Relaxed surfaces of ZrSiGa (Cmcm)

Miller indices refer to the conventional cell with roughly a = 3.8 Å, b = 28.7 Å, c = 3.8 Å. A slab's termination, or an adsorbate's site, needn't be the most stable one. Unless it was free, the lattice is the bulk crystal's, which may come from another functional.

A (010) slab with H added as an adsorbate (8 Ga, 1 H, 8 Si and 8 Zr atoms), relaxed in r2SCAN with the first 16 atoms held:
25
Lattice="5.3411 0 0 -0.0139 5.341 0 0 0 27.5614" pbc="T T F"
Ga 0.286 0.302 6.434
Ga 2.963 1.034 6.428
Ga 1.009 2.982 6.426
Ga 3.683 3.708 6.43
Zr 4.658 2.008 8.568
Zr 1.981 4.679 8.568
Si 1.987 2.008 9.274
Si 4.651 4.679 9.273
Si 0.66 0.678 10.805
Si 3.315 3.339 10.805
Zr 3.33 0.669 11.463
Zr 0.644 3.348 11.462
Zr 0.66 0.669 13.585
Zr 3.314 3.348 13.585
Si 3.33 0.678 14.243
Si 0.644 3.339 14.242
Si 4.686 1.98 15.764
Si 1.952 4.707 15.794
Zr 2.035 2.052 16.459
Zr 4.607 4.631 16.46
Ga 0.015 1.327 18.356
Ga 2.845 0.371 18.519
Ga 0.983 3.864 18.507
Ga 3.523 3.156 18.925
H 3.443 3.24 20.485

A (010) slab with H added as an adsorbate (8 Ga, 1 H, 8 Si and 8 Zr atoms), relaxed in r2SCAN with the first 16 atoms held:
25
Lattice="5.3411 0 0 -0.0139 5.341 0 0 0 27.5614" pbc="T T F"
Ga 0.286 0.302 6.434
Ga 2.963 1.034 6.428
Ga 1.009 2.982 6.426
Ga 3.683 3.708 6.43
Zr 4.658 2.008 8.568
Zr 1.981 4.679 8.568
Si 1.987 2.008 9.274
Si 4.651 4.679 9.273
Si 0.66 0.678 10.805
Si 3.315 3.339 10.805
Zr 3.33 0.669 11.463
Zr 0.644 3.348 11.462
Zr 0.66 0.669 13.585
Zr 3.314 3.348 13.585
Si 3.33 0.678 14.243
Si 0.644 3.339 14.242
Si 4.658 2.009 15.781
Si 1.981 4.677 15.769
Zr 1.988 2.006 16.518
Zr 4.651 4.679 16.516
Ga 3.091 0.431 18.628
Ga 0.318 1.007 18.604
Ga 3.661 3.004 18.596
Ga 0.89 3.58 18.623
H 1.991 4.665 19.62

A (010) slab (8 Ga, 8 Si and 8 Zr atoms), relaxed in r2SCAN with the first 16 atoms held:
24
Lattice="5.3411 0 0 -0.0139 5.341 0 0 0 27.5614" pbc="T T F"
Ga 0.286 0.302 6.434
Ga 2.963 1.034 6.428
Ga 1.009 2.982 6.426
Ga 3.683 3.708 6.43
Zr 4.658 2.008 8.568
Zr 1.981 4.679 8.568
Si 1.987 2.008 9.274
Si 4.651 4.679 9.273
Si 0.66 0.678 10.805
Si 3.315 3.339 10.805
Zr 3.33 0.669 11.463
Zr 0.644 3.348 11.462
Zr 0.66 0.669 13.585
Zr 3.314 3.348 13.585
Si 3.33 0.678 14.243
Si 0.644 3.339 14.242
Si 4.658 2.009 15.77
Si 1.98 4.679 15.776
Zr 1.987 2.009 16.482
Zr 4.65 4.679 16.481
Ga 2.958 0.308 18.622
Ga 0.285 1.041 18.626
Ga 3.682 2.984 18.631
Ga 1.016 3.714 18.621
